Relaxed structures: amorphous SiO2/HfO2 with an oxide layer of 50% Tb and 50% Tl

Each slab has the added oxide between SiO2 below and HfO2 above. Learned potentials melted, quenched and relaxed it. DFT then relaxed only its middle, for up to 12 steps.

A slab (Hf24O104Si24Tb4Tl4), relaxed in r2SCAN:
160
Lattice="10.5 0 0 0 10.5 0 0 0 29" pbc="T T F"
O 0.985 2.749 5.203
O 1.237 5.369 5.329
O 4.037 5.784 5.401
O 2.121 0.061 5.577
O 10.129 0.573 5.577
O 2.299 7.861 5.554
O 9.185 4.072 5.785
Si 1.067 1.28 5.912
Si 0.334 4.105 5.9
O 6.572 4.59 5.888
Si 2.515 6.272 5.877
O 6.233 7.219 5.948
O 8.583 8.67 5.882
O 7.373 2.01 5.965
Si 5.492 5.781 6.214
Si 7.741 3.559 6.416
O 6.373 9.893 6.421
Si 1.964 9.177 6.452
Si 9.562 9.841 6.49
Si 7.108 8.425 6.581
Si 7.122 0.737 6.98
O 0.416 9.106 7.002
O 8.574 0.166 7.507
O 1.441 1.63 7.481
O 0.587 4.054 7.5
O 2.531 6.176 7.495
O 5.068 5.57 7.775
O 2.905 9.26 7.778
O 3.155 3.699 8.045
O 7.752 3.458 8.072
O 7.347 8.009 8.14
O 6.284 1.317 8.236
Si 1.657 3.068 8.217
Si 3.575 5.255 8.329
Si 6.916 2.539 9.12
Si 2.745 9.587 9.366
Si 8.052 7.865 9.583
O 1.134 2.857 9.708
O 9.434 8.735 9.73
O 2.417 0.642 9.777
O 5.669 3.146 9.933
O 3.508 5.487 9.931
O 1.564 8.614 9.9
O 8.426 6.319 10.022
O 4.094 9.337 10.243
O 7.975 2.088 10.253
O 6.997 8.444 10.642
Si 2.051 1.956 10.656
Si 0.195 8.524 10.74
O 3.232 3.065 10.997
O 10.198 4.418 11.183
Si 9.401 5.854 11.245
O 4.606 1.182 11.449
Si 5.096 2.785 11.432
Si 3.392 4.763 11.406
O 10.449 7.083 11.446
Si 4.284 10.129 11.667
Si 7.778 1.734 11.82
O 7.762 0.141 11.903
O 0.301 9.606 11.95
O 1.348 1.52 12.027
O 4.825 4.291 12.088
Si 7.062 9.184 12.068
O 6.436 2.444 12.437
O 2.425 5.425 12.422
O 5.478 9.414 12.497
O 2.898 9.97 12.521
Si 1.368 0.048 12.745
O 8.969 2.455 12.659
Si 9.662 3.975 12.697
O 8.674 5.36 12.67
O 7.677 8.392 13.281
O 0.017 3.796 14.004
Tl 2.958 7.501 13.976
O 1.076 0.213 14.295
Tl 9.781 7.716 14.466
O 4.912 0.515 14.928
O 7.788 0.718 14.886
Tl 2.149 4.593 15.029
Tb 6.491 9.432 15.044
Tb 9.705 1.848 15.089
Tb 6.224 2.261 15.144
Tl 6.517 5.912 15.28
Tb 2.941 0.812 15.72
O 4.766 8.054 15.705
O 8.181 3.213 15.947
O 7.966 7.909 15.893
O 1.26 2.368 15.959
O 4.235 2.901 16.018
O 6.389 9.498 17.441
O 2.583 9.551 17.352
O 9.713 1.591 17.569
O 6.314 1.724 17.616
O 6.261 4.2 17.645
O 9.921 9.409 17.611
O 6.3 6.933 17.743
O 9.891 6.931 17.699
O 2.819 7.015 17.694
Hf 4.633 8.176 17.657
O 2.918 1.57 17.822
Hf 8.106 8.212 17.844
Hf 1.069 2.735 17.869
Hf 8.066 3.03 17.94
Hf 4.545 3.007 18.008
Hf 1.065 8.225 18.044
O 2.502 4.13 18.145
O 10.124 4.098 18.131
Hf 6.323 0.316 19.101
Hf 2.846 0.187 19.239
Hf 9.765 0.281 19.159
Hf 6.296 5.558 19.203
Hf 2.971 5.731 19.245
Hf 9.691 5.686 19.238
O 4.561 9.646 19.181
O 8.027 4.474 19.408
O 8.049 9.683 19.354
O 4.583 4.465 19.479
O 1.108 9.524 19.543
O 1.022 1.628 19.627
O 8.082 1.684 19.623
O 1.084 6.706 19.646
O 4.581 6.977 19.645
O 8.083 6.974 19.631
O 4.619 1.654 19.677
O 2.82 0.501 21.328
O 6.329 0.505 21.326
O 9.83 0.504 21.322
O 2.818 5.753 21.33
O 6.327 5.758 21.326
O 9.824 5.758 21.332
O 2.822 3.026 21.528
O 6.325 3.029 21.518
O 9.823 3.032 21.52
O 2.833 8.278 21.525
O 6.332 8.281 21.517
O 9.835 8.279 21.525
Hf 1.071 1.911 21.811
Hf 4.575 1.914 21.813
Hf 8.077 1.913 21.807
Hf 1.081 7.162 21.818
Hf 4.581 7.165 21.812
Hf 8.081 7.165 21.812
Hf 2.823 4.497 22.913
Hf 6.326 4.499 22.907
Hf 9.824 4.497 22.913
Hf 2.833 9.747 22.913
Hf 6.334 9.747 22.908
Hf 9.834 9.75 22.909
O 1.076 0.536 23.283
O 4.578 0.538 23.282
O 8.086 0.538 23.277
O 1.069 3.345 23.34
O 4.577 3.349 23.338
O 8.073 3.348 23.336
O 1.075 5.786 23.29
O 4.574 5.789 23.279
O 8.072 5.79 23.285
O 1.086 8.594 23.345
O 4.588 8.597 23.34
O 8.081 8.598 23.338

A slab (Hf24O104Si24Tb4Tl4), relaxed in r2SCAN:
160
Lattice="10.5 0 0 0 10.5 0 0 0 29" pbc="T T F"
O 5.09 1.649 5.197
O 2.459 2.173 5.213
O 3.092 10.142 5.18
O 7.808 2.2 5.462
O 2.63 7.328 5.487
Si 3.602 1.123 5.683
O 6.095 4.151 5.724
O 10.441 2.784 5.777
O 9.418 0.23 5.941
Si 6.279 2.517 5.914
O 2.141 4.635 5.871
O 0.182 6.115 5.933
Si 3.26 8.761 6.03
Si 1.507 3.139 6.11
Si 9.194 1.832 6.239
Si 1.749 6.162 6.263
O 4.846 8.746 6.254
O 8.343 5.433 6.37
O 9.32 8.074 6.497
Si 6.777 5.261 6.714
O 6.265 6.781 6.67
O 7.219 9.412 6.792
Si 9.443 6.507 6.869
Si 8.832 9.543 6.893
Si 6.088 8.315 7.16
O 3.617 1.126 7.314
O 6.202 2.205 7.513
O 2.619 8.9 7.508
O 1.699 2.822 7.705
O 8.988 1.961 7.864
O 1.749 6.509 7.87
O 6.53 4.688 8.214
Si 3.077 2.262 8.341
O 4.138 3.494 8.441
O 9.324 9.931 8.392
O 9.465 6.393 8.5
Si 5.746 3.326 8.591
Si 2.61 7.685 8.582
O 5.972 8.357 8.793
O 3.969 6.852 8.896
Si 8.644 0.814 8.976
O 7.074 0.405 9.222
O 2.995 1.518 9.771
Tl 0.244 5.106 9.801
O 1.644 8.063 9.761
Si 6.275 9.632 9.849
O 6.011 3.168 10.216
O 9.187 1.458 10.331
Si 4.497 6.354 10.377
O 4.858 10.186 10.463
O 3.953 4.839 10.749
O 6.072 5.901 10.793
Si 3.492 0.517 10.971
O 7.324 9.032 10.966
Si 1.215 8.756 11.139
O 10.126 9.057 11.096
Si 5.457 4.337 11.222
O 2.277 9.96 11.266
O 4.019 7.379 11.529
Si 9.557 1.507 11.905
Si 8.69 9.172 11.873
O 0.605 1.619 12.113
O 1.474 7.545 12.21
O 3.705 1.329 12.347
O 8.771 0.178 12.535
O 8.822 2.758 12.687
O 5.817 4.201 12.769
Si 2.974 7.194 12.778
Tb 7.408 6.151 12.922
O 8.55 8.086 13.044
O 3.014 5.773 13.517
Tb 1.983 1.71 13.723
Tl 6.238 1.732 13.681
O 3.263 8.456 13.794
Si 9.416 3.502 14.048
O 8.909 5.035 14.029
O 1.06 10.147 13.991
O 0.533 3.512 14.123
O 6.122 6.618 14.476
Si 1.988 9.015 14.726
Tb 1.36 5.465 15.014
Tl 5.499 8.895 14.969
Tl 9.493 9.555 15.003
Tb 4.848 4.926 15.076
O 1.039 7.738 15.057
O 8.886 2.643 15.355
O 2.881 3.238 15.408
O 6.181 3.261 15.657
O 2.79 9.93 15.815
O 3.207 6.012 16.102
Hf 7.696 3.106 16.842
O 1.092 4.761 17.244
Hf 2.466 2.999 17.298
O 8.788 4.829 17.304
O 6.166 5.336 17.274
O 7.013 1.133 17.434
O 1.3 1.236 17.387
O 9.092 8.127 17.424
O 6.593 8.273 17.481
O 3.883 8.28 17.558
O 1.436 8.27 17.685
O 3.884 1.559 17.828
Hf 7.835 6.522 17.815
Hf 7.88 9.812 17.75
Hf 2.722 10.043 17.825
Hf 2.718 6.58 17.905
O 3.603 4.358 18.224
O 9.313 2.746 18.577
Hf 10.353 4.633 18.831
Hf 5.501 1.198 18.936
O 9.436 10.136 18.909
Hf 0.142 1.328 19.027
Hf 5.296 4.888 19.012
Hf 10.497 8.172 18.991
Hf 5.231 8.27 19.027
O 9.327 6.41 19.221
O 4.245 10.057 19.245
O 6.288 3.062 19.317
O 1.304 3.052 19.412
O 1.299 6.419 19.449
O 4.135 6.572 19.36
O 6.736 9.975 19.439
O 6.677 6.545 19.504
O 1.421 10.071 19.489
O 0.207 1.276 21.114
O 5.456 1.27 21.126
O 0.202 4.771 21.115
O 5.452 4.765 21.128
O 0.204 8.273 21.116
O 5.453 8.261 21.128
O 2.736 1.27 21.31
O 7.984 1.268 21.32
O 2.732 4.774 21.312
O 7.979 4.766 21.328
O 2.733 8.273 21.312
O 7.982 8.268 21.323
Hf 1.618 3.022 21.593
Hf 6.867 3.016 21.615
Hf 1.617 6.522 21.596
Hf 6.867 6.517 21.614
Hf 1.619 10.022 21.596
Hf 6.871 10.018 21.61
Hf 4.202 1.269 22.707
Hf 9.46 1.269 22.705
Hf 4.201 4.77 22.709
Hf 9.459 4.767 22.707
Hf 4.201 8.269 22.709
Hf 9.457 8.269 22.706
O 0.255 3.022 23.072
O 3.055 3.021 23.123
O 5.497 3.016 23.087
O 8.312 3.015 23.14
O 0.254 6.52 23.073
O 3.055 6.523 23.128
O 5.498 6.514 23.087
O 8.313 6.52 23.136
O 0.253 10.024 23.071
O 3.054 10.02 23.131
O 5.497 10.018 23.077
O 8.311 10.02 23.136

A slab (Hf24O104Si24Tb4Tl4), relaxed in r2SCAN:
160
Lattice="10.5 0 0 0 10.5 0 0 0 29" pbc="T T F"
O 4.387 8.602 5.055
O 2.157 7.042 5.195
O 7.006 9.18 5.22
O 1.742 9.541 5.273
O 4.971 0.527 5.465
O 9.665 8.575 5.482
Si 2.89 8.423 5.63
Si 5.517 9.542 5.772
O 5.868 2.868 5.909
O 2.182 4.626 5.934
O 10.315 5.756 5.875
O 10.125 0.453 6.003
O 7.888 6.806 5.979
O 8.047 4.34 6.079
Si 8.16 8.385 6.054
Si 0.329 9.527 6.092
O 3.144 2.26 6.218
Si 1.388 6 6.172
Si 4.702 1.822 6.376
O 0.4 2.81 6.393
Si 8.85 5.644 6.543
Si 1.938 3.24 6.697
Si 7.188 3.207 6.801
Si 9.874 1.693 6.974
O 8.286 2.009 6.957
O 3.113 8.473 7.247
O 5.635 9.435 7.385
O 8.072 8.752 7.648
O 0.643 9.047 7.63
O 1.496 6.551 7.704
O 4.987 1.571 7.969
O 8.966 5.626 8.167
Si 1.843 8.073 8.171
O 1.97 3.516 8.282
O 6.578 3.609 8.271
O 10.328 1.296 8.459
Si 6.776 9.222 8.512
O 3.861 6.101 9.002
Si 5.489 2.707 9.063
Si 3.033 4.611 9.182
O 7.671 10.391 9.298
O 6.008 8.038 9.355
O 4.215 3.58 9.501
Si 9.189 0.581 9.633
O 10.119 3.784 9.649
Si 9.363 5.146 9.664
O 1.884 8.266 9.714
Si 4.881 7.019 9.986
O 10.362 6.3 10.343
O 6.071 2.144 10.441
O 2.162 4.887 10.499
O 8.67 1.773 10.591
O 8.04 5.159 10.613
Tl 1.079 2.436 10.718
O 10.042 10.103 10.654
O 5.584 5.91 10.908
O 4.041 8.035 11
Si 2.453 8.22 11.202
Si 1.032 5.753 11.289
Si 7.293 1.791 11.468
Si 7.075 6.012 11.571
O 7.458 7.543 11.722
O 1.897 9.579 11.89
O 1.825 6.974 12.002
Si 0.293 9.943 12.149
O 6.921 0.417 12.185
Tl 3.914 0.98 12.431
O 0.498 4.76 12.433
O 7.504 2.897 12.619
Tb 7.89 9.169 12.89
O 0.15 0.814 12.98
O 10.054 8.774 12.996
O 7.013 5.372 13.071
Si 7.585 4.025 13.755
Si 0.272 4.615 14.026
O 9.167 4.302 14.237
O 2.629 0.431 14.382
O 1.094 3.331 14.556
O 0.634 5.952 14.844
Hf 0.844 1.285 14.855
O 7.933 8.592 15.022
O 6.954 3.682 15.175
Tb 10.007 7.78 15.368
O 0.319 9.909 15.679
Tl 3.101 4.746 15.784
O 5.504 10.275 15.8
O 9.606 1.758 16.08
Tb 3.396 10.348 16.264
Hf 6.609 8.87 16.457
Tb 8.745 3.954 16.618
O 5.025 7.61 16.601
O 1.97 1.493 16.66
Tl 5.432 2.394 16.738
O 8.822 6.406 16.786
Hf 9.671 0.124 17.26
O 10.364 8.464 17.712
O 7.793 10.052 17.802
O 7.175 3.334 17.991
O 3.092 3.647 18.067
O 10.463 3.765 18.109
O 3.181 8.947 18.166
Hf 1.474 2.316 18.414
O 6.776 7.923 18.425
Hf 4.768 7.263 18.533
Hf 8.832 7.239 18.643
O 0.032 0.919 18.721
Hf 1.498 7.796 18.812
O 2.934 6.348 18.943
O 5.35 5.48 19.162
O 5.344 0.246 19.275
O 0.147 6.443 19.404
O 2.649 1.18 19.521
O 8.291 5.547 19.497
Hf 6.866 4.092 19.769
Hf 3.53 4.463 19.768
Hf 6.843 9.543 19.788
Hf 10.148 4.527 19.923
Hf 3.543 10.089 19.943
O 1.577 3.641 20.261
O 5.101 8.412 20.288
O 8.549 8.522 20.265
O 8.644 3.23 20.405
O 5.078 3.265 20.364
O 1.825 8.747 20.391
O 3.385 4.539 22.008
O 6.887 4.536 22.007
O 10.384 4.539 22.007
O 3.392 9.785 22.003
O 6.886 9.788 22.006
O 10.393 9.79 22.003
O 3.388 2.011 22.194
O 6.883 2.011 22.198
O 10.385 2.013 22.201
O 3.386 7.26 22.204
O 6.89 7.258 22.195
O 10.382 7.262 22.201
Hf 1.636 3.129 22.487
Hf 5.135 3.13 22.489
Hf 8.634 3.128 22.489
Hf 1.635 8.376 22.486
Hf 5.139 8.376 22.488
Hf 8.635 8.378 22.486
Hf 3.388 0.541 23.585
Hf 6.885 0.543 23.589
Hf 10.387 0.541 23.587
Hf 3.383 5.79 23.594
Hf 6.886 5.792 23.591
Hf 10.381 5.791 23.592
O 1.64 1.687 24.01
O 5.133 1.691 24.017
O 8.634 1.691 24.016
O 1.633 4.495 23.963
O 5.133 4.498 23.964
O 8.633 4.498 23.962
O 1.629 6.937 24.016
O 5.138 6.939 24.015
O 8.632 6.943 24.022
O 1.64 9.745 23.958
O 5.139 9.748 23.96
O 8.64 9.751 23.954

A slab (Hf24O104Si24Tb4Tl4), relaxed in r2SCAN:
160
Lattice="10.5 0 0 0 10.5 0 0 0 29" pbc="T T F"
O 2.104 0.169 5.224
O 1.002 2.716 5.161
O 2.278 7.878 5.183
O 9.487 4.816 5.278
O 1.642 5.239 5.29
O 3.65 2.209 5.426
O 10.461 9.365 5.486
Si 0.465 4.179 5.703
Si 2.14 1.703 5.776
Si 1.547 9.244 5.765
O 7.857 9.764 5.832
O 6.905 5.936 5.926
O 4.192 6.049 5.868
Si 2.596 6.413 5.888
O 9.032 7.354 5.869
O 5.622 3.816 6.025
Si 8.516 5.862 6.139
O 6.033 1.217 6.198
Si 9.152 8.893 6.297
Si 4.952 2.414 6.374
Si 5.515 5.344 6.541
Si 6.982 0.121 6.9
O 0.287 3.91 7.293
O 2.01 1.713 7.412
O 2.138 6.531 7.443
O 1.738 9.137 7.368
O 8.753 5.523 7.703
O 6.092 9.52 7.73
O 8.085 0.843 7.884
O 4.447 2.524 7.924
O 9.304 9.105 7.933
O 5.449 5.414 8.177
O 3.814 0.083 8.292
Si 2.284 7.912 8.265
Si 9.769 4.477 8.394
Si 3.244 1.565 8.454
O 3.886 8.082 8.514
Si 4.805 9.402 8.701
Si 8.856 10.306 8.957
O 8.886 3.4 9.219
O 0.051 5.417 9.442
O 10.209 0.427 9.728
O 1.533 7.833 9.672
Si 5.308 5.227 9.795
O 2.821 1.759 9.973
O 4.015 4.27 10.112
O 7.973 9.747 10.135
O 5.263 9.629 10.222
O 6.739 4.605 10.314
Si 8.084 3.745 10.596
O 5.063 6.574 10.707
Si 0.161 5.14 11.018
O 1.367 4.071 11.143
Tl 7.911 7.721 11.177
Si 0.014 0.134 11.297
O 7.649 2.379 11.309
Si 1.403 7.838 11.278
Si 2.98 4.197 11.379
O 9.207 4.551 11.519
Si 2.806 1.427 11.551
O 0.453 9.103 11.65
O 0.519 6.539 11.755
Si 5.211 9.952 11.788
O 1.272 1.021 11.875
O 2.874 7.91 11.95
O 3.847 0.31 12.062
Si 4.239 6.902 12.146
O 3.264 2.827 12.242
O 3.196 5.523 12.208
O 9.258 0.498 12.271
O 6.47 0.302 12.415
Si 7.815 1.255 12.459
O 5.216 8.533 12.563
O 4.981 6.376 13.5
O 7.857 1.896 13.937
Tl 0.027 1.218 14.73
Tb 6.016 7.844 14.746
Tl 3.932 4.644 14.843
O 7.692 6.501 15.136
O 7.672 9.438 15.094
Tb 6.716 0.849 15.517
Tl 2.881 8.404 15.668
Tb 8.076 4.522 15.992
O 4.93 6.548 16.206
Tb 8.857 8.072 16.214
O 0.115 9.524 16.228
O 5.199 9.788 16.154
O 6.207 2.979 16.256
O 9.67 3.001 16.628
O 9.649 5.984 16.899
O 6.957 0.914 17.872
O 1.623 1.136 17.945
O 6.916 7.987 17.897
O 4.381 1.179 18.021
O 4.229 4.506 17.964
O 6.935 4.828 17.957
O 1.634 7.964 18.036
Hf 5.444 2.907 18.103
Hf 5.307 6.341 18.082
O 4.306 8.155 18.149
Hf 0.521 9.838 18.102
Hf 0.23 2.682 18.235
O 1.246 4.559 18.22
Hf 5.408 9.858 18.152
Hf 0.292 6.413 18.424
O 9.576 8.396 18.529
O 9.692 0.726 18.747
O 9.152 3.075 19.46
Hf 2.934 1.151 19.595
Hf 7.98 1.206 19.553
Hf 2.83 4.54 19.593
Hf 7.945 7.935 19.607
Hf 7.939 4.643 19.674
O 9.215 6.171 19.695
O 3.944 6.278 19.713
Hf 2.933 8.1 19.655
O 3.978 2.869 19.843
O 4.065 9.917 19.817
O 6.662 2.844 19.921
O 1.504 9.795 20.025
O 7.002 9.816 19.971
O 1.448 2.76 20.084
O 1.48 6.364 20.143
O 6.656 6.361 20.076
O 2.619 1.085 21.733
O 7.866 1.081 21.721
O 2.622 4.583 21.739
O 7.869 4.588 21.723
O 2.619 8.078 21.733
O 7.868 8.08 21.727
O 0.095 1.084 21.922
O 5.34 1.074 21.921
O 0.096 4.58 21.927
O 5.345 4.577 21.93
O 0.094 8.082 21.921
O 5.343 8.074 21.927
Hf 1.213 2.832 22.221
Hf 6.456 2.826 22.205
Hf 1.214 6.331 22.218
Hf 6.462 6.327 22.215
Hf 1.211 9.831 22.212
Hf 6.457 9.826 22.21
Hf 3.875 1.073 23.318
Hf 9.122 1.081 23.306
Hf 3.878 4.574 23.323
Hf 9.123 4.58 23.31
Hf 3.875 8.072 23.318
Hf 9.126 8.081 23.309
O 2.583 2.825 23.696
O 5.027 2.82 23.74
O 7.831 2.833 23.672
O 10.271 2.829 23.742
O 2.583 6.333 23.695
O 5.027 6.322 23.745
O 7.833 6.332 23.689
O 10.273 6.333 23.736
O 2.584 9.83 23.684
O 5.026 9.823 23.743
O 7.831 9.837 23.679
O 10.272 9.831 23.735

A slab (Hf24O104Si24Tb4Tl4), relaxed in r2SCAN:
160
Lattice="10.5 0 0 0 10.5 0 0 0 29" pbc="T T F"
O 3.56 4.599 5.083
O 1.228 3.155 5.286
O 6.222 5.467 5.338
O 5.62 2.829 5.41
O 1.014 5.761 5.436
O 0.452 0.403 5.681
Si 5.069 4.354 5.73
Si 2.032 4.522 5.735
O 6.392 0.08 5.794
O 8.871 6.285 5.751
O 6.923 8.059 5.859
O 0.21 8.219 5.941
Si 7.275 6.494 6.092
Si 0.953 1.858 6.247
Si 10.4 6.647 6.237
Si 6.131 1.59 6.362
Si 10.399 9.663 6.614
Si 7.186 9.444 6.673
O 8.786 9.761 6.784
O 2.431 1.623 6.857
O 7.603 1.926 6.921
O 10.278 2.245 7.301
O 4.848 4.446 7.337
O 2.263 4.556 7.347
O 5.017 1.381 7.515
O 8.531 4.134 7.677
O 7.056 6.276 7.684
Si 8.781 2.547 7.808
O 0.083 6.417 7.848
Si 3.51 1.493 8.049
O 0.661 9.747 8.059
O 6.623 9.384 8.208
Si 3.548 4.322 8.306
Si 7.683 5.137 8.615
O 3.064 0.186 8.858
O 3.448 2.837 8.953
Tl 3.74 8.099 9.012
O 8.648 2.063 9.297
Si 9.905 6.744 9.299
O 8.998 8.169 9.332
Si 1.522 10.257 9.383
O 3.624 5.372 9.502
O 6.644 4.37 9.616
Si 7.543 8.973 9.579
O 8.725 5.722 9.681
O 0.852 1.094 10.037
O 0.612 6.261 10.282
O 1.758 8.986 10.286
O 7.905 10.322 10.386
O 6.491 8.161 10.497
Si 8.162 1.389 10.665
O 6.807 2.164 11.116
O 0.568 3.572 11.095
Si 6.447 3.749 11.125
Si 3.933 5.227 11.104
Si 0.454 1.938 11.407
O 4.846 3.925 11.403
Si 0.915 5.125 11.444
O 4.766 6.529 11.481
O 9.362 1.627 11.698
O 2.503 5.163 11.817
Si 5.865 7.642 11.925
Tl 0.161 8.71 12.159
O 7.276 4.436 12.328
O 1.265 1.396 12.651
O 0.104 5.784 12.656
O 7.092 6.971 12.724
O 5.012 8.755 12.685
Si 7.327 5.561 13.531
O 2.545 9.509 13.627
Tl 4.059 2.254 13.764
Si 4.105 9.223 13.999
O 8.761 5.534 14.347
Si 10.371 5.84 14.273
Hf 1.146 0.322 14.48
O 9.792 10.291 14.481
O 6.306 5.354 14.733
O 4.867 10.469 14.669
O 0.887 4.812 14.923
O 0.182 7.301 14.905
O 4.097 8.091 15.198
O 1.299 1.994 15.422
O 7.29 8.033 15.506
O 3.721 3.65 15.812
Tl 8.861 2.235 15.912
Tb 9.261 8.796 15.987
Tb 2.192 7.537 16.117
O 1.31 9.636 16.22
Hf 1.682 3.7 16.4
Hf 7.002 6.271 16.468
Tb 5.692 9.418 16.517
O 7.73 10.168 17.181
O 4.941 0.989 17.36
Hf 4.67 3.006 17.4
O 10.437 3.626 17.392
O 2.25 5.631 17.384
O 8.764 6.686 17.446
O 6.197 4.718 17.592
O 5.781 7.332 17.587
O 2.626 2.34 17.847
O 9.96 1.123 18.092
O 2.387 8.154 18.289
Tb 1.477 10.324 18.295
O 10.141 8.905 18.496
O 6.389 2.504 18.574
Hf 8.672 10.298 18.849
O 5.258 9.422 18.911
Hf 10.132 2.932 19.212
Hf 2.368 6.405 19.202
Hf 5.682 0.799 19.318
O 4.308 3.872 19.294
Hf 9.23 7.183 19.329
O 8.428 3.817 19.544
Hf 6.534 4.251 19.528
Hf 5.894 7.7 19.57
O 7.798 8.595 19.623
O 1.212 4.131 19.694
Hf 2.664 2.82 19.8
O 0.977 1.373 20.037
O 7.406 6.18 20.003
O 4.261 6.515 20.046
O 0.549 6.611 20.016
O 7.592 0.845 20.125
O 3.967 1.163 20.146
O 2.431 2.45 21.747
O 5.934 2.453 21.744
O 9.425 2.456 21.748
O 2.447 7.699 21.74
O 5.94 7.702 21.74
O 9.433 7.704 21.746
O 2.439 5.172 21.939
O 5.939 5.174 21.942
O 9.439 5.178 21.949
O 2.436 10.424 21.936
O 5.94 10.427 21.935
O 9.438 10.426 21.938
Hf 0.687 1.04 22.229
Hf 4.188 1.041 22.224
Hf 7.687 1.045 22.227
Hf 0.692 6.287 22.229
Hf 4.191 6.29 22.226
Hf 7.688 6.293 22.232
Hf 2.437 3.704 23.332
Hf 5.936 3.704 23.332
Hf 9.435 3.705 23.336
Hf 2.442 8.952 23.325
Hf 5.94 8.955 23.324
Hf 9.439 8.957 23.329
O 0.681 2.408 23.702
O 4.186 2.41 23.699
O 7.68 2.412 23.704
O 0.696 7.658 23.696
O 4.195 7.661 23.697
O 7.685 7.663 23.704
O 4.189 10.103 23.749
O 0.691 4.85 23.762
O 4.185 4.853 23.757
O 7.686 4.855 23.761
O 0.689 10.099 23.755
O 7.691 10.105 23.752

A slab (Hf24O104Si24Tb4Tl4), relaxed in r2SCAN:
160
Lattice="10.5 0 0 0 10.5 0 0 0 29" pbc="T T F"
O 8.038 7.598 5.156
O 1.297 8.131 5.241
O 9.515 9.741 5.178
O 1.598 0.231 5.406
O 1.614 5.299 5.359
O 8.597 4.931 5.541
O 6.602 9.758 5.635
O 2.584 2.646 5.655
Si 0.568 9.525 5.739
Si 8.099 9.102 5.786
O 4.185 0.449 6.117
Si 8.619 6.443 6.12
Si 1.216 6.733 6.082
Si 2.69 1.112 6.238
O 0.085 3.268 6.153
Si 1.607 3.85 6.163
O 10.165 6.702 6.521
Si 9.147 3.828 6.617
O 7.977 2.748 6.783
Si 5.559 10.349 6.775
O 2.138 6.81 7.417
O 8.351 9.051 7.397
O 0.426 9.484 7.365
O 6.371 1.012 7.522
O 7.773 6.522 7.493
O 2.039 4.202 7.682
O 2.243 1.185 7.808
O 9.152 0.88 7.983
Si 7.746 1.691 7.978
O 5.19 9.317 8.006
O 9.245 4.48 8.125
Si 9.56 9.828 8.153
O 4.485 2.953 8.427
Si 2.451 5.575 8.43
Si 8.066 5.465 8.673
O 4.051 5.562 8.675
O 6.657 4.666 8.752
Si 3.349 1.844 8.952
Si 5.073 4.365 9.096
O 3.981 0.477 9.46
O 7.488 2.024 9.545
O 9.51 9.122 9.618
Si 4.923 9.695 9.569
O 1.504 5.721 9.68
O 8.59 6.374 9.919
O 6.313 10.153 10.316
O 2.955 2.52 10.413
O 4.082 8.594 10.418
Si 9.154 7.815 10.607
O 4.898 4.284 10.717
Si 6.86 1.15 10.803
O 5.489 1.877 11.249
Si 1.24 6.251 11.164
O 0.165 7.451 11.153
Tl 0.157 0.746 11.313
Si 4.27 2.922 11.382
O 2.722 6.659 11.742
O 8.125 8.197 11.737
O 0.64 4.987 11.931
Si 3.654 8.039 11.912
O 7.959 1.037 11.954
Tl 7.419 5.527 12.553
O 2.528 8.97 12.656
O 4.979 7.828 12.754
O 3.953 3.062 12.939
O 1.15 2.665 13.028
O 9.185 3.666 13.217
Si 0.248 4.05 13.188
Tb 6.747 9.091 13.353
O 5.896 0.584 13.776
O 1.339 0.261 13.897
Tb 8.279 1.801 14.114
Tl 3.207 5.417 14.081
Si 1.823 9.222 14.119
O 8.761 10.15 14.316
Si 1.341 1.789 14.427
O 0.396 8.452 14.409
Hf 4.81 1.967 14.528
O 6.466 3.124 14.524
O 0.772 4.81 14.514
O 8.335 7.63 14.472
Si 9.396 8.807 14.921
O 2.736 2.036 15.202
O 10.485 2.114 15.231
O 2.824 8.887 15.305
O 6.054 8.612 15.563
Hf 6.718 4.117 16.25
O 8.313 5.369 16.169
O 5.706 5.889 16.193
Hf 7.293 7.216 16.207
O 4.793 0.882 16.319
O 4.527 3.591 16.35
Tb 10.322 4.07 16.338
O 8.297 2.729 16.483
O 9.155 8.763 16.578
Tb 4.303 9.251 16.812
O 1.793 5.085 17.344
Hf 3.783 5.359 17.278
Hf 3.556 2.015 17.433
O 1.577 2.454 17.682
O 2.699 0.131 17.903
O 9.721 0.92 18.203
O 6.642 3.722 18.233
O 4.432 7.01 18.188
O 7.333 7.726 18.162
O 7.291 0.478 18.26
Hf 8.354 2.408 18.437
Hf 8.771 9.519 18.463
O 9.933 3.715 18.697
O 3.758 4.099 18.815
Hf 1.107 0.678 18.892
O 4.731 1.817 19.154
Hf 1.443 3.953 19.213
O 4.919 9.334 19.157
O 0.103 9.409 19.311
Tl 10.328 6.852 19.524
Hf 5.883 7.543 19.528
Hf 5.976 0.362 19.761
Hf 5.514 3.729 19.896
O 1.801 2.128 20.139
O 6.217 5.614 20.113
O 7.356 9.175 20.143
O 7.102 2.234 20.185
O 1.852 5.612 20.158
O 3.647 0.381 21.747
O 3.645 3.881 21.749
O 3.648 7.381 21.746
O 8.898 0.38 21.751
O 8.897 3.88 21.753
O 8.899 7.379 21.752
O 1.119 0.38 21.94
O 6.37 0.381 21.944
O 1.117 3.881 21.944
O 6.367 3.879 21.943
O 1.119 7.381 21.943
O 6.372 7.379 21.942
Hf 2.233 2.132 22.23
Hf 7.485 2.131 22.236
Hf 2.233 5.632 22.23
Hf 7.484 5.629 22.234
Hf 2.235 9.131 22.228
Hf 7.485 9.13 22.233
Hf 4.897 0.379 23.333
Hf 10.15 0.379 23.334
Hf 4.896 3.878 23.334
Hf 10.147 3.88 23.337
Hf 4.898 7.379 23.33
Hf 10.148 7.38 23.336
O 3.602 2.132 23.705
O 8.854 2.132 23.711
O 3.601 5.635 23.704
O 8.852 5.632 23.709
O 3.603 9.134 23.703
O 8.853 9.133 23.709
O 0.795 2.129 23.757
O 6.044 2.129 23.76
O 0.795 5.631 23.758
O 6.042 5.628 23.756
O 0.796 9.131 23.756
O 6.044 9.129 23.756
